Relaxed structures: R-3m CuAlO2(11-20) on C2/m In2Si2O7(110)

2 cells of CuAlO2(11-20) on 2 of In2Si2O7(110), with [1-100] along [001]; the film is strained by −3.9% and −4.8% in the plane and +2.8% along its normal. The learned potential PET-MAD placed the film on the substrate, for up to three pairs of terminations. DFT then relaxed up to 6 Å on each side of the interface, with the rest of the substrate held and the rest of the film rigid, and the same atoms of each slab alone.

The interface (26 Al, 26 Cu, 16 In, 108 O and 16 Si atoms), relaxed in r2SCAN+rVV10:
192
Lattice="4.7041 0 0 -1.4686 10.7839 0 0 0 53.76" pbc="T T F"
O 4.285 2.636 7.342
O 3.551 8.028 7.342
O 2.646 0.377 7.564
O 1.911 5.769 7.564
In 0.971 4 8.027
In 0.237 9.392 8.027
Si 3.389 1.642 8.28
Si 2.655 7.034 8.28
O 2.288 2.641 9.034
O 1.553 8.033 9.034
O 4.352 1.056 9.462
O 3.618 6.448 9.462
O 0.311 4.264 9.987
O -0.423 9.656 9.987
Si 0.17 0.081 10.643
Si -0.565 5.473 10.643
In 1.766 2.989 11.099
In 1.031 8.381 11.099
O 2.871 4.825 11.428
O 2.137 10.217 11.428
O 1.067 1.05 11.603
O 0.332 6.442 11.603
O 3.186 2.233 12.653
O 0.598 3.912 12.659
O 2.452 7.625 12.653
O -0.136 9.304 12.659
In 2.501 0.275 13.088
In 1.767 5.667 13.088
Si 4.108 3.252 13.538
Si 3.374 8.644 13.538
O 3.186 4.385 14.27
O 2.452 9.777 14.27
O 0.149 2.394 14.68
O -0.585 7.785 14.68
O 1.817 0.402 15.089
O 1.082 5.794 15.089
Si 0.894 1.535 15.822
Si 0.16 6.927 15.822
In 2.501 4.512 16.272
In 1.767 9.904 16.272
O 4.404 0.875 16.701
O 1.817 2.554 16.707
O 3.67 6.267 16.701
O 1.082 7.946 16.707
O 2.067 0.02 17.838
O 3.92 3.732 17.832
O 1.333 5.412 17.838
O 3.186 9.124 17.832
In 3.236 1.774 18.267
In 2.501 7.166 18.267
Si 0.138 4.751 18.717
Si -0.596 10.143 18.717
O -0.05 0.493 19.45
O -0.784 5.884 19.45
O 0.883 3.893 19.859
O 0.149 9.285 19.859
O 2.551 1.901 20.269
O 1.817 7.293 20.269
Si 1.629 3.034 21.001
Si 0.894 8.426 21.001
In 3.97 0.619 21.452
In 3.236 6.011 21.452
O 0.434 2.374 21.88
O 2.551 4.053 21.886
O -0.3 7.766 21.88
O 1.817 9.445 21.886
O -0.095 5.251 22.888
O -0.733 10.635 22.957
O 2.847 1.506 23.125
O 2.12 6.872 23.064
In 3.296 8.65 23.387
In 3.992 3.297 23.5
Si 0.887 6.15 23.844
Si 1.616 0.815 23.939
O 0.672 1.919 24.7
O 1.465 4.896 24.697
O 0.102 7.314 24.656
O 0.834 10.636 25.076
O 3.042 9.123 25.355
O 3.318 3.459 25.631
Si 2.261 4.656 26.096
Si 1.868 9.96 26.097
O 2.813 6.053 26.622
In -0.562 7.714 26.632
In 0.008 2.211 26.703
O 4.057 0.235 27.123
O 1.038 4.075 27.073
O 1.247 8.878 27.135
O -1.083 8.744 28.634
Al 2.103 9.731 28.724
Cu 2.223 1.659 28.83
O 2.577 3.385 28.886
Al 1.03 4.327 28.913
O 0.618 10.697 28.907
O -0.454 5.27 29.01
Cu -0.826 6.995 29.034
Al -0.15 9.667 30.149
O 1.41 8.733 30.172
O 2.985 10.563 30.217
Cu -0.033 1.55 30.295
O 0.205 3.316 30.287
Al 3.35 4.28 30.265
Cu 1.572 6.969 30.339
O 1.782 5.201 30.355
O 2.495 3.308 31.746
Cu -0.755 6.935 31.748
O -0.85 8.716 31.653
Al 2.272 9.623 31.674
O 0.705 10.542 31.724
Cu 2.342 1.532 31.762
Al 0.922 4.23 31.76
O -0.653 5.149 31.793
Cu -0.011 1.509 33.201
O 0.085 3.287 33.198
Al 3.208 4.208 33.197
O 1.634 5.137 33.219
Cu 1.603 6.917 33.187
O 1.573 8.694 33.156
Al -0.002 9.614 33.158
O 3.121 10.514 33.175
Cu 2.34 1.514 34.645
O 2.372 3.296 34.648
Al 0.797 4.21 34.648
O 3.925 5.123 34.647
Cu -0.746 6.905 34.645
O -0.714 8.688 34.648
Al 2.414 9.602 34.648
O 0.838 10.515 34.647
Cu -0.012 1.514 36.101
O 0.02 3.296 36.104
Al 3.148 4.21 36.104
O 1.573 5.123 36.104
Cu 1.606 6.905 36.101
O 1.638 8.688 36.104
Al 0.062 9.602 36.104
O 3.19 10.515 36.104
Cu 2.34 1.514 37.558
O 2.372 3.296 37.561
Al 0.797 4.21 37.561
O 3.925 5.123 37.561
Cu -0.746 6.905 37.558
O -0.714 8.688 37.561
Al 2.414 9.602 37.561
O 0.838 10.515 37.561
Cu -0.012 1.514 39.015
O 0.02 3.296 39.017
Al 3.148 4.21 39.017
O 1.573 5.123 39.017
Cu 1.606 6.905 39.015
O 1.638 8.688 39.017
Al 0.062 9.602 39.017
O 3.19 10.515 39.017
Cu 2.34 1.514 40.471
O 2.372 3.296 40.474
Al 0.797 4.21 40.474
O 3.925 5.123 40.474
Cu -0.746 6.905 40.471
O -0.714 8.688 40.474
Al 2.414 9.602 40.474
O 0.838 10.515 40.474
Cu -0.011 1.513 41.918
O 0.017 3.292 41.919
O 1.574 5.127 41.919
Cu 1.606 6.905 41.918
O 1.635 8.684 41.919
O 3.192 10.519 41.919
Al 3.148 4.21 41.95
Al 0.061 9.602 41.95
Al 0.796 4.209 43.349
Al 2.414 9.601 43.349
Cu 2.341 1.512 43.38
O 2.366 3.295 43.404
O 3.93 5.121 43.405
Cu -0.745 6.904 43.38
O -0.72 8.687 43.404
O 0.843 10.513 43.405
Cu -0.017 1.51 44.801
O -0.016 3.277 44.805
O 1.609 5.135 44.809
Cu 1.601 6.902 44.801
O 1.601 8.669 44.805
O 3.227 10.527 44.809
Al 3.148 4.206 44.964
Al 0.062 9.598 44.964
Al 0.797 4.203 46.111
Al 2.414 9.595 46.111
Cu 2.342 1.506 46.365
O 2.237 3.305 46.388
O -0.643 5.098 46.395
Cu -0.745 6.897 46.365
O -0.85 8.697 46.388
O 0.975 10.49 46.395

The strained slab of R-3m CuAlO2(11-20) alone (26 Al, 26 Cu and 52 O atoms), relaxed in r2SCAN+rVV10:
104
Lattice="4.7041 0 0 -1.4686 10.7839 0 0 0 30.72" pbc="T T F"
O 2.27 3.261 6.525
O -0.609 5.053 6.523
O -0.817 8.653 6.525
O 1.009 10.446 6.523
Cu 2.374 1.462 6.558
Cu -0.713 6.853 6.557
Al 0.83 4.158 6.803
Al 2.448 9.55 6.803
Al 3.183 4.159 7.954
Al 0.096 9.551 7.954
Cu 0.021 1.463 8.132
O 0.02 3.231 8.108
O 1.641 5.086 8.106
Cu 1.639 6.855 8.132
O 1.638 8.623 8.108
O 3.259 10.479 8.106
Cu 2.373 1.464 9.529
O 2.403 3.246 9.508
O 3.962 5.074 9.507
Cu -0.713 6.856 9.529
O -0.683 8.639 9.508
O 0.875 10.466 9.507
Al 0.83 4.16 9.565
Al 2.448 9.552 9.565
Cu 0.022 1.465 11.002
O 0.054 3.245 10.996
Al 3.182 4.161 10.97
O 1.607 5.077 10.995
Cu 1.64 6.857 11.002
O 1.672 8.637 10.996
Al 0.096 9.553 10.97
O 3.225 10.469 10.994
Cu 2.374 1.466 12.445
O 2.406 3.248 12.447
Al 0.83 4.162 12.447
O 3.959 5.075 12.447
Cu -0.713 6.858 12.445
O -0.68 8.64 12.447
Al 2.448 9.554 12.447
O 0.872 10.467 12.447
Cu 0.022 1.466 13.901
O 0.054 3.248 13.904
Al 3.182 4.162 13.904
O 1.606 5.075 13.904
Cu 1.639 6.858 13.901
O 1.672 8.64 13.904
Al 0.096 9.554 13.904
O 3.224 10.467 13.904
Cu 2.374 1.466 15.358
O 2.406 3.248 15.361
Al 0.83 4.162 15.361
O 3.959 5.075 15.36
Cu -0.713 6.858 15.358
O -0.68 8.64 15.361
Al 2.448 9.554 15.361
O 0.872 10.467 15.36
Cu 0.022 1.466 16.814
O 0.054 3.248 16.817
Al 3.182 4.162 16.817
O 1.606 5.075 16.817
Cu 1.639 6.858 16.814
O 1.672 8.64 16.817
Al 0.096 9.554 16.817
O 3.224 10.467 16.817
Cu 2.374 1.466 18.271
O 2.406 3.248 18.274
Al 0.83 4.162 18.274
O 3.959 5.075 18.274
Cu -0.713 6.858 18.271
O -0.68 8.64 18.274
Al 2.448 9.554 18.274
O 0.872 10.467 18.274
Cu 0.022 1.465 19.718
O 0.051 3.244 19.718
O 1.608 5.079 19.719
Cu 1.64 6.857 19.718
O 1.669 8.636 19.718
O 3.226 10.471 19.719
Al 3.181 4.162 19.75
Al 0.095 9.554 19.75
Al 0.83 4.161 21.149
Al 2.447 9.553 21.149
Cu 2.375 1.464 21.18
O 2.4 3.247 21.203
O 3.964 5.073 21.205
Cu -0.711 6.856 21.18
O -0.686 8.639 21.203
O 0.877 10.465 21.205
Cu 0.017 1.462 22.601
O 0.017 3.229 22.605
O 1.643 5.087 22.608
Cu 1.635 6.854 22.601
O 1.635 8.621 22.605
O 3.261 10.479 22.608
Al 3.182 4.159 22.764
Al 0.095 9.551 22.764
Al 0.83 4.155 23.911
Al 2.448 9.547 23.911
Cu 2.375 1.458 24.165
O 2.271 3.257 24.188
O -0.609 5.051 24.195
Cu -0.711 6.85 24.165
O -0.816 8.649 24.188
O 1.009 10.442 24.195
